Relaxed structures from a DFT study of Ti(N(CH3)2)(NH3)Cp adsorbed on N/Ti-terminated TiN(100)

They can include metastable forms and reference structures, such as a clean host or a free molecule. Learned potentials proposed many of the starting structures, and made any amorphous part.

A slab (C7H14N62Ti61, net moment 0.7 μB), relaxed in rev-vdW-DF2 with the first 60 atoms held:
144
Lattice="12.3329 0 0 -5.8037 10.882 0 0 0 25" pbc="T T F"
N 0.01 0 6
Ti 7.627 0.363 6
N 2.912 0.726 6
Ti 10.529 1.088 6
N 5.814 1.451 6
Ti 1.098 1.814 6
N 8.716 2.176 6
Ti 4 2.539 6
N -0.715 2.902 6
Ti 6.902 3.265 6
N 2.186 3.627 6
Ti 9.804 3.99 6
N 5.088 4.353 6
Ti 0.373 4.715 6
N 7.99 5.078 6
Ti 3.275 5.441 6
N -1.441 5.804 6
Ti 6.177 6.167 6
N 1.461 6.529 6
Ti -3.255 6.892 6
N 4.363 7.255 6
Ti -0.353 7.617 6
N 7.265 7.98 6
Ti 2.549 8.343 6
N -2.166 8.706 6
Ti 5.451 9.068 6
N 0.736 9.431 6
Ti -3.98 9.794 6
N 3.637 10.156 6
Ti -1.078 10.519 6
Ti 0.01 0 8.115
N 7.627 0.363 8.115
Ti 2.912 0.726 8.115
N 10.529 1.088 8.115
Ti 5.814 1.451 8.115
N 1.098 1.814 8.115
Ti 8.716 2.176 8.115
N 4 2.539 8.115
Ti -0.715 2.902 8.115
N 6.902 3.265 8.115
Ti 2.186 3.627 8.115
N 9.804 3.99 8.115
Ti 5.088 4.353 8.115
N 0.373 4.715 8.115
Ti 7.99 5.078 8.115
N 3.275 5.441 8.115
Ti -1.441 5.804 8.115
N 6.177 6.167 8.115
Ti 1.461 6.529 8.115
N -3.255 6.892 8.115
Ti 4.363 7.255 8.115
N -0.353 7.617 8.115
Ti 7.265 7.98 8.115
N 2.549 8.343 8.115
Ti -2.166 8.706 8.115
N 5.451 9.068 8.115
Ti 0.736 9.431 8.115
N -3.98 9.794 8.115
Ti 3.637 10.156 8.115
N -1.078 10.519 8.115
N 0.008 0.003 10.243
Ti 7.625 0.361 10.229
N 2.912 0.726 10.247
Ti 10.528 1.092 10.217
N 5.811 1.451 10.243
Ti 1.097 1.815 10.218
N 8.716 2.174 10.248
Ti 4 2.54 10.216
N -0.713 2.906 10.244
Ti 6.907 3.26 10.216
N 2.184 3.629 10.242
Ti 9.803 3.991 10.221
N 5.083 4.355 10.244
Ti 0.378 4.739 10.232
N 7.989 5.078 10.239
Ti 3.251 5.454 10.232
Ti 6.174 6.163 10.214
Ti -3.246 6.895 10.222
N 4.359 7.256 10.239
N 7.262 7.98 10.237
Ti 2.525 8.328 10.229
Ti 5.45 9.07 10.214
N 0.73 9.427 10.247
Ti -3.98 9.795 10.223
N 3.635 10.153 10.239
Ti -1.077 10.508 10.235
N -1.437 5.807 10.268
N 1.46 6.529 10.253
N -2.162 8.703 10.261
Ti -0.339 7.608 10.364
Ti 0.012 0 12.237
Ti 2.91 0.739 12.24
Ti 5.803 1.469 12.233
Ti 8.717 2.187 12.239
Ti -0.711 2.882 12.235
Ti 2.187 3.619 12.234
Ti 5.088 4.355 12.233
Ti 7.969 5.078 12.229
Ti 4.374 7.256 12.228
Ti 7.243 7.973 12.224
Ti 3.666 10.163 12.222
Ti -1.47 5.753 12.287
Ti -2.223 8.734 12.281
Ti 0.747 9.457 12.274
N 7.635 0.372 12.407
N 10.531 1.088 12.39
N 1.095 1.813 12.395
N 3.999 2.543 12.392
N 6.898 3.265 12.392
N 9.797 3.987 12.412
N 0.371 4.69 12.361
N 3.297 5.428 12.369
N 6.173 6.165 12.393
Ti 1.49 6.515 12.401
N -3.284 6.885 12.353
N 2.57 8.359 12.356
N 5.449 9.071 12.391
N -3.989 9.794 12.405
N -1.085 10.545 12.402
N -0.366 7.621 12.452
H 1.52 10.272 14.285
Ti -0.223 7.658 14.472
N 1.58 6.521 14.623
H -3.269 8.403 14.606
H 0.637 4.632 14.842
H -2.675 5.751 14.779
H 2.939 8.152 14.759
H 2.431 4.588 14.876
N 0.881 9.683 14.864
H 3.675 6.551 15.006
C 1.531 5.168 15.184
C 2.764 7.162 15.199
C -2.463 7.957 15.19
H 0.136 10.319 15.166
C -2.155 6.561 15.288
H 1.424 9.423 15.696
C -1.646 8.647 16.121
H 1.538 5.188 16.293
C -1.153 6.412 16.281
H 2.683 7.257 16.304
H -1.675 9.72 16.303
H -0.713 5.472 16.598
C -0.829 7.696 16.795
H -0.096 7.907 17.571

A slab (C7H14N62Ti61, net moment 0.8 μB), relaxed in rev-vdW-DF2 with the first 60 atoms held:
144
Lattice="12.3329 0 0 -5.8037 10.882 0 0 0 25" pbc="T T F"
N 0.01 0 6
Ti 7.627 0.363 6
N 2.912 0.726 6
Ti 10.529 1.088 6
N 5.814 1.451 6
Ti 1.098 1.814 6
N 8.716 2.176 6
Ti 4 2.539 6
N -0.715 2.902 6
Ti 6.902 3.265 6
N 2.186 3.627 6
Ti 9.804 3.99 6
N 5.088 4.353 6
Ti 0.373 4.715 6
N 7.99 5.078 6
Ti 3.275 5.441 6
N -1.441 5.804 6
Ti 6.177 6.167 6
N 1.461 6.529 6
Ti -3.255 6.892 6
N 4.363 7.255 6
Ti -0.353 7.617 6
N 7.265 7.98 6
Ti 2.549 8.343 6
N -2.166 8.706 6
Ti 5.451 9.068 6
N 0.736 9.431 6
Ti -3.98 9.794 6
N 3.637 10.156 6
Ti -1.078 10.519 6
Ti 0.01 0 8.115
N 7.627 0.363 8.115
Ti 2.912 0.726 8.115
N 10.529 1.088 8.115
Ti 5.814 1.451 8.115
N 1.098 1.814 8.115
Ti 8.716 2.176 8.115
N 4 2.539 8.115
Ti -0.715 2.902 8.115
N 6.902 3.265 8.115
Ti 2.186 3.627 8.115
N 9.804 3.99 8.115
Ti 5.088 4.353 8.115
N 0.373 4.715 8.115
Ti 7.99 5.078 8.115
N 3.275 5.441 8.115
Ti -1.441 5.804 8.115
N 6.177 6.167 8.115
Ti 1.461 6.529 8.115
N -3.255 6.892 8.115
Ti 4.363 7.255 8.115
N -0.353 7.617 8.115
Ti 7.265 7.98 8.115
N 2.549 8.343 8.115
Ti -2.166 8.706 8.115
N 5.451 9.068 8.115
Ti 0.736 9.431 8.115
N -3.98 9.794 8.115
Ti 3.637 10.156 8.115
N -1.078 10.519 8.115
Ti 7.643 0.34 10.23
N 2.911 0.724 10.245
Ti 10.514 1.062 10.233
N 5.817 1.449 10.238
Ti 1.095 1.813 10.22
N 8.716 2.174 10.241
Ti 3.995 2.539 10.213
N -0.72 2.895 10.249
Ti 6.907 3.266 10.215
N 2.183 3.626 10.237
Ti 9.806 3.99 10.221
N 5.088 4.352 10.239
Ti 0.375 4.721 10.22
N 7.992 5.077 10.242
Ti 3.267 5.45 10.22
N -1.439 5.803 10.246
Ti 6.177 6.166 10.219
Ti -3.253 6.887 10.216
Ti -0.34 7.618 10.236
N 7.262 7.981 10.244
N -2.166 8.703 10.244
Ti 5.428 9.076 10.227
N 0.738 9.428 10.248
Ti -3.982 9.795 10.217
Ti -1.076 10.515 10.227
N -5.796 10.88 10.241
N 1.465 6.537 10.259
N 4.36 7.258 10.268
N 3.637 10.154 10.253
Ti 2.556 8.359 10.367
Ti 0.02 -0.001 12.236
Ti 2.902 0.727 12.237
Ti 5.808 1.48 12.218
Ti 8.713 2.19 12.231
Ti -0.711 2.902 12.236
Ti 2.197 3.606 12.225
Ti 5.087 4.341 12.227
Ti 7.986 5.076 12.236
Ti -1.458 5.803 12.24
Ti 7.277 7.981 12.231
Ti -2.184 8.693 12.233
Ti 1.433 6.475 12.283
Ti 4.413 7.227 12.283
Ti 0.709 9.446 12.278
N 7.612 0.387 12.359
N 10.543 1.112 12.368
N 1.099 1.81 12.393
N 3.998 2.538 12.39
N 6.901 3.264 12.393
N 9.803 3.989 12.393
N 0.37 4.705 12.401
N 3.283 5.415 12.355
N 6.178 6.161 12.408
N -3.258 6.888 12.393
N -0.38 7.61 12.401
N 5.475 9.067 12.359
N -3.981 9.791 12.396
Ti 3.652 10.179 12.403
N -1.09 10.527 12.405
N 2.543 8.33 12.454
H -0.15 10.221 14.242
H 1.759 5.428 14.539
Ti 2.46 8.491 14.47
N 3.66 10.26 14.624
H 7.908 0.824 14.74
H 11.44 0.134 14.863
H 4.385 6.067 14.867
H 5.5 9.227 14.86
N 0.491 9.681 14.867
H 9.541 1.468 15.022
C 2.155 6.243 15.146
C 8.879 0.592 15.198
C 5.009 10.152 15.185
C 3.539 6.567 15.335
H -0.107 8.984 15.321
H 0.794 10.346 15.589
C 1.396 7.041 16.041
H 0.313 6.994 16.15
H 8.757 0.51 16.3
C 3.61 7.56 16.347
H 4.991 10.181 16.294
H 4.521 8.012 16.725
C 2.294 7.861 16.781
H 2.026 8.585 17.549

A slab (C7H14N62Ti61, net moment 0.8 μB), relaxed in rev-vdW-DF2 with the first 60 atoms held:
144
Lattice="12.3329 0 0 -5.8037 10.882 0 0 0 25" pbc="T T F"
N 0.01 0 6
Ti 7.627 0.363 6
N 2.912 0.726 6
Ti 10.529 1.088 6
N 5.814 1.451 6
Ti 1.098 1.814 6
N 8.716 2.176 6
Ti 4 2.539 6
N -0.715 2.902 6
Ti 6.902 3.265 6
N 2.186 3.627 6
Ti 9.804 3.99 6
N 5.088 4.353 6
Ti 0.373 4.715 6
N 7.99 5.078 6
Ti 3.275 5.441 6
N -1.441 5.804 6
Ti 6.177 6.167 6
N 1.461 6.529 6
Ti -3.255 6.892 6
N 4.363 7.255 6
Ti -0.353 7.617 6
N 7.265 7.98 6
Ti 2.549 8.343 6
N -2.166 8.706 6
Ti 5.451 9.068 6
N 0.736 9.431 6
Ti -3.98 9.794 6
N 3.637 10.156 6
Ti -1.078 10.519 6
Ti 0.01 0 8.115
N 7.627 0.363 8.115
Ti 2.912 0.726 8.115
N 10.529 1.088 8.115
Ti 5.814 1.451 8.115
N 1.098 1.814 8.115
Ti 8.716 2.176 8.115
N 4 2.539 8.115
Ti -0.715 2.902 8.115
N 6.902 3.265 8.115
Ti 2.186 3.627 8.115
N 9.804 3.99 8.115
Ti 5.088 4.353 8.115
N 0.373 4.715 8.115
Ti 7.99 5.078 8.115
N 3.275 5.441 8.115
Ti -1.441 5.804 8.115
N 6.177 6.167 8.115
Ti 1.461 6.529 8.115
N -3.255 6.892 8.115
Ti 4.363 7.255 8.115
N -0.353 7.617 8.115
Ti 7.265 7.98 8.115
N 2.549 8.343 8.115
Ti -2.166 8.706 8.115
N 5.451 9.068 8.115
Ti 0.736 9.431 8.115
N -3.98 9.794 8.115
Ti 3.637 10.156 8.115
N -1.078 10.519 8.115
N 0.013 0.002 10.242
Ti 7.626 0.367 10.227
Ti 10.532 1.087 10.217
N 5.811 1.454 10.248
Ti 1.121 1.807 10.228
N 8.716 2.179 10.243
N -0.712 2.9 10.244
Ti 6.89 3.265 10.236
Ti 9.802 3.995 10.216
Ti 0.372 4.716 10.219
N 7.988 5.079 10.246
Ti 3.282 5.432 10.22
N -1.443 5.805 10.242
Ti 6.174 6.161 10.22
N 1.462 6.53 10.239
Ti -3.256 6.892 10.221
N 4.366 7.256 10.237
Ti -0.357 7.616 10.215
N 7.27 7.987 10.249
Ti 2.554 8.343 10.213
N -2.166 8.709 10.241
Ti 5.454 9.069 10.22
N 0.732 9.433 10.238
Ti -3.965 9.82 10.233
N 3.639 10.158 10.245
Ti -1.094 10.542 10.23
N 2.912 0.728 10.253
N 2.189 3.624 10.268
N 5.085 4.345 10.259
Ti 3.993 2.523 10.366
Ti 0 0.001 12.236
Ti 8.732 2.188 12.233
Ti -0.728 2.901 12.232
Ti 8.008 5.079 12.24
Ti -1.436 5.807 12.236
Ti 1.462 6.542 12.227
Ti 4.352 7.276 12.225
Ti 7.261 7.98 12.236
Ti -2.164 8.692 12.231
Ti 0.742 9.403 12.218
Ti 3.647 10.156 12.237
Ti 5.841 1.437 12.276
Ti 2.137 3.655 12.284
Ti 5.117 4.407 12.282
N 7.638 0.355 12.405
Ti 2.899 0.703 12.403
N 10.531 1.091 12.396
N 1.074 1.815 12.36
N 6.929 3.272 12.401
N 9.807 3.994 12.393
N 0.371 4.721 12.408
N 3.267 5.467 12.354
N 6.179 6.177 12.402
N -3.253 6.893 12.393
N -0.352 7.618 12.393
N 2.552 8.344 12.39
N 5.451 9.072 12.393
N -3.993 9.77 12.368
N -1.063 10.496 12.359
N 4.006 2.552 12.453
H 6.674 0.648 14.261
Ti 4.075 2.399 14.472
N 2.896 0.619 14.624
H 4.798 5.456 14.561
H -1.324 10.087 14.748
H 2.161 4.836 14.838
N 6.063 1.238 14.869
H 1.038 1.621 14.855
H -4.87 10.712 14.868
H -2.946 9.409 15.016
C 1.545 0.707 15.185
C 4.383 4.645 15.16
C -2.303 10.298 15.198
H 6.686 1.956 15.252
C 2.994 4.328 15.32
H 5.777 0.631 15.646
C 5.118 3.839 16.067
H 6.198 3.879 16.201
H 1.565 0.685 16.294
C 2.896 3.333 16.326
H -2.192 10.38 16.302
H 1.974 2.885 16.684
C 4.201 3.022 16.787
H 4.449 2.295 17.558

A slab (C7H14N62Ti61, net moment 0.7 μB), relaxed in rev-vdW-DF2 with the first 60 atoms held:
144
Lattice="12.3329 0 0 -5.8037 10.882 0 0 0 25" pbc="T T F"
N 0.01 0 6
Ti 7.627 0.363 6
N 2.912 0.726 6
Ti 10.529 1.088 6
N 5.814 1.451 6
Ti 1.098 1.814 6
N 8.716 2.176 6
Ti 4 2.539 6
N -0.715 2.902 6
Ti 6.902 3.265 6
N 2.186 3.627 6
Ti 9.804 3.99 6
N 5.088 4.353 6
Ti 0.373 4.715 6
N 7.99 5.078 6
Ti 3.275 5.441 6
N -1.441 5.804 6
Ti 6.177 6.167 6
N 1.461 6.529 6
Ti -3.255 6.892 6
N 4.363 7.255 6
Ti -0.353 7.617 6
N 7.265 7.98 6
Ti 2.549 8.343 6
N -2.166 8.706 6
Ti 5.451 9.068 6
N 0.736 9.431 6
Ti -3.98 9.794 6
N 3.637 10.156 6
Ti -1.078 10.519 6
Ti 0.01 0 8.115
N 7.627 0.363 8.115
Ti 2.912 0.726 8.115
N 10.529 1.088 8.115
Ti 5.814 1.451 8.115
N 1.098 1.814 8.115
Ti 8.716 2.176 8.115
N 4 2.539 8.115
Ti -0.715 2.902 8.115
N 6.902 3.265 8.115
Ti 2.186 3.627 8.115
N 9.804 3.99 8.115
Ti 5.088 4.353 8.115
N 0.373 4.715 8.115
Ti 7.99 5.078 8.115
N 3.275 5.441 8.115
Ti -1.441 5.804 8.115
N 6.177 6.167 8.115
Ti 1.461 6.529 8.115
N -3.255 6.892 8.115
Ti 4.363 7.255 8.115
N -0.353 7.617 8.115
Ti 7.265 7.98 8.115
N 2.549 8.343 8.115
Ti -2.166 8.706 8.115
N 5.451 9.068 8.115
Ti 0.736 9.431 8.115
N -3.98 9.794 8.115
Ti 3.637 10.156 8.115
N -1.078 10.519 8.115
Ti 7.629 0.361 10.217
N 2.91 0.726 10.247
Ti 10.53 1.085 10.22
N 5.812 1.45 10.243
Ti 1.102 1.818 10.219
N 8.715 2.175 10.245
Ti 3.995 2.548 10.234
N -0.715 2.899 10.238
Ti 6.899 3.264 10.226
Ti 9.805 3.985 10.213
N 5.084 4.354 10.247
Ti 0.384 4.715 10.22
N 7.987 5.08 10.238
N -1.442 5.803 10.238
Ti 6.15 6.17 10.229
Ti -3.256 6.896 10.214
Ti -0.353 7.617 10.219
N 7.262 7.979 10.241
Ti 2.565 8.325 10.23
N -2.169 8.707 10.242
Ti 5.435 9.043 10.233
N 0.738 9.429 10.245
Ti -3.981 9.796 10.221
N 3.636 10.153 10.242
Ti -1.083 10.519 10.216
N -5.798 10.875 10.249
N 2.191 3.634 10.26
N 1.465 6.529 10.269
N 4.361 7.254 10.252
Ti 3.283 5.457 10.365
Ti 0.009 0.004 12.236
Ti 2.919 0.709 12.241
Ti 5.812 1.433 12.232
Ti 8.72 2.17 12.238
Ti -0.739 2.901 12.226
Ti 8.014 5.085 12.219
Ti -1.453 5.797 12.225
Ti 7.279 7.985 12.231
Ti -2.167 8.701 12.236
Ti 0.73 9.443 12.232
Ti 3.631 10.165 12.236
Ti 2.152 3.576 12.28
Ti 5.112 4.337 12.27
Ti 1.414 6.559 12.289
N 7.625 0.361 12.396
N 10.525 1.087 12.393
N 1.09 1.808 12.404
N 4.006 2.515 12.402
N 6.911 3.26 12.406
N 9.803 3.987 12.39
N 0.345 4.708 12.353
N 6.202 6.164 12.357
N -3.256 6.891 12.393
Ti 4.381 7.277 12.402
N -0.359 7.616 12.407
N 2.536 8.366 12.362
N 5.467 9.092 12.367
N -3.98 9.793 12.393
N -1.081 10.515 12.393
N 3.266 5.431 12.451
H 6.165 3.998 14.312
Ti 3.394 5.482 14.476
H 1.082 3.367 14.64
N 4.47 7.32 14.621
H 0.327 5.983 14.752
H 6.421 6.484 14.766
H 2.769 8.572 14.835
N 5.303 4.183 14.869
H 4.346 9.428 14.88
H 6.351 8.247 14.996
H 4.938 3.256 15.111
C 1.569 4.158 15.211
C 5.816 7.292 15.197
C 3.807 8.501 15.182
C 1.17 5.534 15.274
H 5.625 4.627 15.737
C 2.61 3.969 16.155
C 1.972 6.169 16.258
H 5.785 7.181 16.303
H 3.816 8.483 16.292
H 3.1 3.019 16.365
H 1.904 7.213 16.549
C 2.867 5.21 16.801
H 3.607 5.395 17.579
